Relaxed structures from a DFT study of CH3CCH2 adsorbed on Mo(110)

They can include metastable forms and reference structures, such as a clean host or a free molecule. Learned potentials proposed many of the starting structures, and made any amorphous part.

A slab (C3H5Mo64), relaxed in rev-vdW-DF2 with the first 32 atoms held:
72
Lattice="10.9074 0 0 -3.6358 10.2836 0 0 0 22.5" pbc="T T F"
Mo 0 0 6
Mo 2.727 0 6
Mo 5.454 0 6
Mo 8.181 0 6
Mo -0.909 2.571 6
Mo 1.818 2.571 6
Mo 4.545 2.571 6
Mo 7.272 2.571 6
Mo -1.818 5.142 6
Mo 0.909 5.142 6
Mo 3.636 5.142 6
Mo 6.363 5.142 6
Mo -2.727 7.713 6
Mo 0 7.713 6
Mo 2.727 7.713 6
Mo 5.454 7.713 6
Mo 0.909 1.285 8.226
Mo 3.636 1.285 8.226
Mo 6.363 1.285 8.226
Mo 9.089 1.285 8.226
Mo 0 3.856 8.226
Mo 2.727 3.856 8.226
Mo 5.454 3.856 8.226
Mo 8.181 3.856 8.226
Mo -0.909 6.427 8.226
Mo 1.818 6.427 8.226
Mo 4.545 6.427 8.226
Mo 7.272 6.427 8.226
Mo -1.818 8.998 8.226
Mo 0.909 8.998 8.226
Mo 3.636 8.998 8.226
Mo 6.363 8.998 8.226
Mo -1.801 5.164 10.44
Mo 1.8 10.263 10.442
Mo 2.723 0.001 10.46
Mo 8.17 0.001 10.479
Mo 1.817 2.571 10.454
Mo 4.551 2.565 10.48
Mo 7.27 2.575 10.473
Mo 9.993 2.58 10.472
Mo 0.909 5.144 10.462
Mo 3.636 5.143 10.452
Mo 6.371 5.138 10.475
Mo -2.727 7.714 10.462
Mo -0.007 7.712 10.461
Mo 2.73 7.712 10.466
Mo 5.457 7.712 10.452
Mo -3.634 10.282 10.451
Mo 0.899 1.294 12.603
Mo 3.592 1.316 12.601
Mo 9.125 1.264 12.642
Mo 0.014 3.85 12.602
Mo 2.716 3.862 12.599
Mo -0.921 6.415 12.593
Mo 1.823 6.428 12.593
Mo 4.549 6.428 12.599
Mo 7.264 6.437 12.598
Mo -1.802 9 12.603
Mo 0.898 9.039 12.605
Mo 3.681 8.963 12.612
Mo 6.361 9.002 12.602
Mo 6.334 1.279 12.699
Mo 5.429 3.868 12.667
Mo 8.178 3.865 12.655
H 2.378 9.872 13.732
C 7.858 2.177 14.146
C 6.693 3.001 14.198
H 8.291 1.851 15.109
H 5.189 4.042 15.402
C 6.1 3.43 15.526
H 5.824 2.546 16.124
H 6.829 4.037 16.09

A slab (C3H5Mo64), relaxed in rev-vdW-DF2 with the first 32 atoms held:
72
Lattice="10.9074 0 0 -3.6358 10.2836 0 0 0 22.5" pbc="T T F"
Mo 0 0 6
Mo 2.727 0 6
Mo 5.454 0 6
Mo 8.181 0 6
Mo -0.909 2.571 6
Mo 1.818 2.571 6
Mo 4.545 2.571 6
Mo 7.272 2.571 6
Mo -1.818 5.142 6
Mo 0.909 5.142 6
Mo 3.636 5.142 6
Mo 6.363 5.142 6
Mo -2.727 7.713 6
Mo 0 7.713 6
Mo 2.727 7.713 6
Mo 5.454 7.713 6
Mo 0.909 1.285 8.226
Mo 3.636 1.285 8.226
Mo 6.363 1.285 8.226
Mo 9.089 1.285 8.226
Mo 0 3.856 8.226
Mo 2.727 3.856 8.226
Mo 5.454 3.856 8.226
Mo 8.181 3.856 8.226
Mo -0.909 6.427 8.226
Mo 1.818 6.427 8.226
Mo 4.545 6.427 8.226
Mo 7.272 6.427 8.226
Mo -1.818 8.998 8.226
Mo 0.909 8.998 8.226
Mo 3.636 8.998 8.226
Mo 6.363 8.998 8.226
Mo 2.733 0.03 10.441
Mo 6.345 5.119 10.431
Mo 5.455 0.001 10.461
Mo 8.188 -0.001 10.459
Mo -0.908 2.571 10.462
Mo 1.818 2.573 10.462
Mo 4.546 2.575 10.464
Mo 7.278 2.573 10.464
Mo 0.907 5.146 10.459
Mo 3.631 5.142 10.462
Mo 9.08 5.15 10.474
Mo -2.726 7.714 10.475
Mo -0.008 7.723 10.472
Mo 2.728 7.715 10.453
Mo 5.461 7.701 10.473
Mo -3.625 10.282 10.476
Mo 0.913 1.283 12.607
Mo 3.618 1.292 12.597
Mo 6.358 1.293 12.597
Mo 9.095 1.288 12.612
Mo 8.182 3.848 12.599
Mo -0.003 3.857 12.586
Mo 2.728 3.852 12.601
Mo 5.468 3.875 12.589
Mo 1.826 6.444 12.587
Mo 4.513 6.428 12.596
Mo 7.263 6.432 12.649
Mo -1.756 9.027 12.641
Mo 0.929 9.003 12.596
Mo 3.646 9.002 12.605
Mo -0.905 6.434 12.671
Mo 6.299 9.032 12.663
C -2.206 7.422 14.156
C 7.29 7.78 14.416
H 7.071 8.909 14.534
H -0.521 6.163 14.884
C -1.394 6.772 15.259
H 6.839 7.335 15.321
H -2.006 6.075 15.857
H -0.937 7.535 15.911

A slab (C3H5Mo64), relaxed in rev-vdW-DF2 with the first 32 atoms held:
72
Lattice="10.9074 0 0 -3.6358 10.2836 0 0 0 22.5" pbc="T T F"
Mo 0 0 6
Mo 2.727 0 6
Mo 5.454 0 6
Mo 8.181 0 6
Mo -0.909 2.571 6
Mo 1.818 2.571 6
Mo 4.545 2.571 6
Mo 7.272 2.571 6
Mo -1.818 5.142 6
Mo 0.909 5.142 6
Mo 3.636 5.142 6
Mo 6.363 5.142 6
Mo -2.727 7.713 6
Mo 0 7.713 6
Mo 2.727 7.713 6
Mo 5.454 7.713 6
Mo 0.909 1.285 8.226
Mo 3.636 1.285 8.226
Mo 6.363 1.285 8.226
Mo 9.089 1.285 8.226
Mo 0 3.856 8.226
Mo 2.727 3.856 8.226
Mo 5.454 3.856 8.226
Mo 8.181 3.856 8.226
Mo -0.909 6.427 8.226
Mo 1.818 6.427 8.226
Mo 4.545 6.427 8.226
Mo 7.272 6.427 8.226
Mo -1.818 8.998 8.226
Mo 0.909 8.998 8.226
Mo 3.636 8.998 8.226
Mo 6.363 8.998 8.226
Mo 1.811 2.571 10.45
Mo 4.528 2.585 10.446
Mo 3.631 5.14 10.45
Mo 6.361 5.146 10.446
Mo 5.469 7.701 10.446
Mo 0.002 0 10.475
Mo 8.185 0.005 10.486
Mo -0.901 2.57 10.46
Mo 7.275 2.579 10.457
Mo -1.817 5.145 10.472
Mo 0.911 5.138 10.462
Mo -2.719 7.715 10.454
Mo -0.001 7.716 10.466
Mo 2.719 7.702 10.451
Mo -0.908 10.28 10.474
Mo 1.819 10.275 10.488
Mo 0.889 1.252 12.611
Mo 3.554 1.35 12.592
Mo 6.234 1.398 12.646
Mo -0.003 3.799 12.611
Mo 2.708 3.85 12.615
Mo 5.445 3.86 12.605
Mo 8.15 3.88 12.595
Mo 1.823 6.406 12.582
Mo 4.55 6.429 12.608
Mo 7.281 6.428 12.611
Mo -0.899 6.464 12.592
Mo 3.779 8.893 12.639
Mo 6.453 8.933 12.615
Mo -1.776 9 12.614
Mo 9.015 1.188 12.701
Mo 0.999 9.066 12.698
H 9.427 2.944 13.701
C 7.476 0.29 14.107
C 2.523 9.98 14.092
H 7.938 0.484 15.09
H 0.769 9.129 15.113
C 1.747 9.62 15.341
H 5.137 0.235 15.929
H 2.314 8.906 15.96
